Relaxed surfaces of PaVO5 (Pba2)

Miller indices refer to the conventional cell with roughly a = 10.6 Å, b = 8.5 Å, c = 4.2 Å. A slab's termination, or an adsorbate's site, needn't be the most stable one. Unless it was free, the lattice is the bulk crystal's, which may come from another functional.

A (110) slab (80 O, 16 Pa and 16 V atoms), relaxed in r2SCAN:
112
Lattice="8.3523 0 0 0 13.6529 0 0 0 28.7282" pbc="T T F"
O 7.392 11.675 7.303
O 1.963 11.773 7.825
O 0.264 0.206 7.92
O 4.308 13.236 7.913
O 3.171 5.172 7.974
O 4.284 2.802 8.089
O 0.088 3.354 8.254
V 0.201 12.086 8.279
O 6.062 4.848 8.404
V 3.526 11.89 8.543
O 4.259 10.334 8.661
V 4.311 4.438 8.791
O 0.258 10.131 8.934
V 7.611 4.523 9.111
O 6.173 1.229 9.595
Pa 4.083 1.324 9.566
Pa 8.27 1.355 9.599
O 2.005 1.5 9.746
O 8.329 6.002 9.706
O 6.269 8.372 9.748
O 2.245 8.254 9.755
Pa 4.253 8.4 9.939
Pa 0.088 8.486 9.925
O 8.199 12.65 10.034
O 4.356 6.127 10.072
O 3.432 12.566 10.149
O 4.011 3.584 10.426
O 7.541 3.639 10.588
O 3.931 10.022 11.522
O 8.084 10.053 11.519
O 4.056 0.859 11.846
O 8.138 0.913 11.886
O 1.871 5.215 12
Pa 4.018 5.241 12.028
O 8.2 7.556 11.983
O 3.888 7.537 12.125
O 6.041 12.231 12.142
Pa 8.177 5.264 12.223
O 6.135 5.411 12.276
Pa 3.959 12.202 12.331
Pa 8.14 12.243 12.262
O 1.865 12.209 12.426
O 6.09 8.919 12.962
V 3.447 9.006 13.02
V 7.671 9.016 13
O 1.859 9.059 12.973
O 8.133 3.347 13.328
O 3.939 3.371 13.257
O 2.035 1.523 13.451
V 7.699 1.512 13.544
V 3.618 1.558 13.466
O 6.113 1.58 13.518
O 7.937 10.708 13.919
O 3.894 10.693 13.967
O 3.987 13.493 14.212
O 8.02 13.502 14.234
O 3.844 5.607 14.433
O 8.164 5.616 14.455
O 3.761 8.402 14.748
O 8.07 8.417 14.7
O 1.937 3.876 15.149
V 3.523 3.945 15.123
O 6.211 3.934 15.216
V 7.795 3.899 15.201
O 3.956 2.109 15.339
O 8.116 2.086 15.41
V 7.623 10.103 15.647
V 3.495 10.093 15.667
O 6.036 10.05 15.694
O 1.913 10.19 15.705
O 6.041 6.9 16.241
Pa 8.135 6.907 16.336
O 1.959 0.045 16.391
Pa 4.001 0.193 16.444
Pa 3.963 6.866 16.405
O 1.865 6.878 16.525
O 8.065 11.573 16.542
Pa 8.195 0.215 16.639
O 6.047 0.242 16.667
O 4.024 11.553 16.684
O 3.961 4.544 16.781
O 8.232 4.597 16.821
O 3.908 9.057 17.148
O 8.107 9.087 17.145
O 3.364 1.818 18.079
O 8.187 1.873 18.241
O 7.608 6.544 18.518
O 4.023 6.459 18.633
O 0.18 12.983 18.595
Pa 4.264 10.624 18.742
Pa 0.077 10.71 18.728
O 6.182 3.957 18.921
O 2.093 10.737 18.919
O 6.422 10.856 18.912
O 4.153 13.107 18.961
Pa 4.094 4.101 19.068
Pa 8.259 4.133 19.101
O 1.997 4.227 19.072
V 3.435 0.934 19.556
O 4.434 8.979 19.734
V 0.135 1.018 19.876
O 0.082 8.775 20.006
V 7.702 7.219 20.124
O 1.886 0.608 20.263
O 4.264 2.103 20.413
V 4.377 7.024 20.388
O 0.108 2.655 20.578
O 7.347 0.284 20.693
O 4.44 5.25 20.747
O 0.132 5.873 20.754
O 6.139 7.337 20.842
O 3.216 7.434 21.364

A (010) slab (80 O, 16 Pa and 16 V atoms), relaxed in r2SCAN:
112
Lattice="8.3523 0 0 0 10.5626 0 0 0 32.2589" pbc="T T F"
O 7.452 5.414 7.147
O 1.923 5.531 7.788
O 4.327 7.022 7.804
O 0.204 7.642 7.886
V 0.172 5.905 8.195
O 4.203 10.539 8.429
O 8.342 0.121 8.539
V 3.485 5.774 8.488
O 4.096 4.203 9.03
O 8.272 4.123 9.238
O 6.206 1.939 9.377
Pa 4.165 1.806 9.481
O 2.111 1.933 9.457
Pa 8.323 1.915 9.62
Pa 0.005 8.83 9.642
Pa 4.183 8.772 9.618
O 6.216 8.703 9.669
O 2.146 8.856 9.65
O 8.211 6.46 10.01
O 3.463 6.433 10.082
O 6.116 4.989 10.823
V 7.71 4.885 10.872
O 4.12 0.14 10.953
O 8.228 0.192 11.033
O 2.021 4.535 11.029
V 3.598 4.696 11.033
O 4.119 3.03 11.442
O 8.011 3.093 11.524
O 4.037 8.357 12.042
O 8.17 8.384 12.061
O 3.987 5.339 12.624
O 8.173 5.392 12.584
O 2.059 10.101 12.559
V 3.643 10.076 12.585
O 6.155 10.099 12.612
V 7.743 10.08 12.63
O 3.984 1.117 13.556
O 8.136 1.13 13.561
O 2.003 3.327 13.812
Pa 8.252 3.333 13.791
Pa 4.087 3.284 13.904
O 6.156 3.379 13.886
O 6.179 7.135 14.007
O 2.016 7.158 13.995
Pa 4.103 7.202 14.02
Pa 8.276 7.19 13.983
O 3.987 9.389 14.381
O 8.132 9.396 14.392
O 4.032 5.147 15.203
O 8.228 5.141 15.184
V 3.606 0.398 15.347
V 7.757 0.446 15.337
O 2.022 0.373 15.352
O 6.17 0.425 15.355
O 8.157 2.174 15.847
O 3.97 2.157 15.863
O 8.146 7.439 16.34
O 3.981 7.456 16.355
O 1.994 5.706 16.847
O 6.198 5.654 16.85
V 3.581 5.727 16.866
V 7.782 5.679 16.855
O 4.052 10.422 17.018
O 8.208 10.429 17
O 3.956 4.115 17.81
O 8.164 4.108 17.822
O 2.002 1.854 18.195
Pa 4.1 1.909 18.219
O 6.192 1.877 18.208
Pa 8.279 1.921 18.182
Pa 8.263 8.566 18.298
O 1.98 8.66 18.316
Pa 4.076 8.615 18.411
O 6.179 8.608 18.39
O 3.959 6.411 18.642
O 8.16 6.399 18.647
O 3.997 0.111 19.618
O 8.163 0.057 19.578
O 1.979 4.818 19.591
V 3.567 4.798 19.572
O 6.235 4.82 19.643
V 7.819 4.795 19.617
O 3.994 3.103 20.141
O 8.213 3.076 20.16
O 3.835 8.374 20.678
O 8.295 8.311 20.76
O 8.296 5.421 21.249
O 4.052 5.473 21.17
O 6.198 9.816 21.173
V 7.774 9.977 21.169
V 3.534 10.166 21.33
O 1.939 10.27 21.379
O 7.639 1.152 22.12
O 4.035 1.179 22.192
O 2.04 3.421 22.534
Pa 0.007 3.491 22.584
Pa 4.182 3.549 22.56
O 6.322 3.575 22.552
Pa 4.147 7.197 22.582
Pa 8.341 7.087 22.721
O 6.287 7.214 22.745
O 2.03 7.221 22.825
O 4.096 9.405 22.964
O 8.272 9.484 23.172
V 7.662 0.493 23.714
O 4.166 5.403 23.663
O 0.027 5.258 23.773
V 4.348 0.624 24.008
O 4.381 2.36 24.316
O 6.099 0.25 24.415
O 0.151 1.741 24.398
O 3.276 0.132 25.055

A (100) slab (40 O, 8 Pa and 8 V atoms), relaxed in r2SCAN:
56
Lattice="8.3523 0 0 0 8.6506 0 0 0 26.2997" pbc="T T F"
O 3.129 1.093 7.258
O 6.024 1.246 7.701
O 0.013 2.864 7.936
O 4.301 3.293 8.082
V 4.285 1.351 8.29
V 7.563 1.467 8.469
O 0.021 0.02 8.828
O 4.336 8.347 9.099
O 1.893 4.227 9.724
O 6.254 4.532 9.666
Pa 8.237 4.249 9.784
Pa 4.087 4.129 9.863
O 3.967 1.908 10.119
O 7.477 1.997 10.123
O 8.22 6.262 10.896
O 3.871 6.2 10.961
Pa 4.082 8.517 11.139
Pa 8.249 8.536 11.158
O 1.929 8.637 11.156
O 6.22 8.418 11.253
O 3.964 3.898 12.009
O 8.173 3.924 11.956
O 6.225 5.73 12.647
V 3.55 5.706 12.717
V 7.81 5.729 12.658
O 1.963 5.687 12.776
O 4.058 1.261 13.023
O 8.188 1.311 12.969
O 8.234 7.383 13.22
O 4.012 7.333 13.274
V 7.726 2.938 13.526
O 6.14 2.957 13.467
O 2.049 2.914 13.596
V 3.633 2.915 13.585
O 8.14 4.746 14.234
O 3.997 4.72 14.286
O 2.044 0.226 14.99
O 6.105 0.008 15.087
Pa 4.073 0.108 15.085
Pa 8.259 0.127 15.103
O 4.044 2.382 15.346
O 8.047 2.444 15.282
O 3.301 6.647 16.12
O 8.143 6.736 16.124
Pa 8.264 4.516 16.38
Pa 4.061 4.396 16.459
O 6.069 4.417 16.519
O 2.078 4.112 16.577
O 0.16 0.297 17.144
O 4.197 8.624 17.415
V 3.387 7.177 17.774
V 0.109 7.293 17.953
O 0.124 5.351 18.16
O 4.189 5.78 18.307
O 1.848 7.398 18.541
O 7.305 7.551 18.984
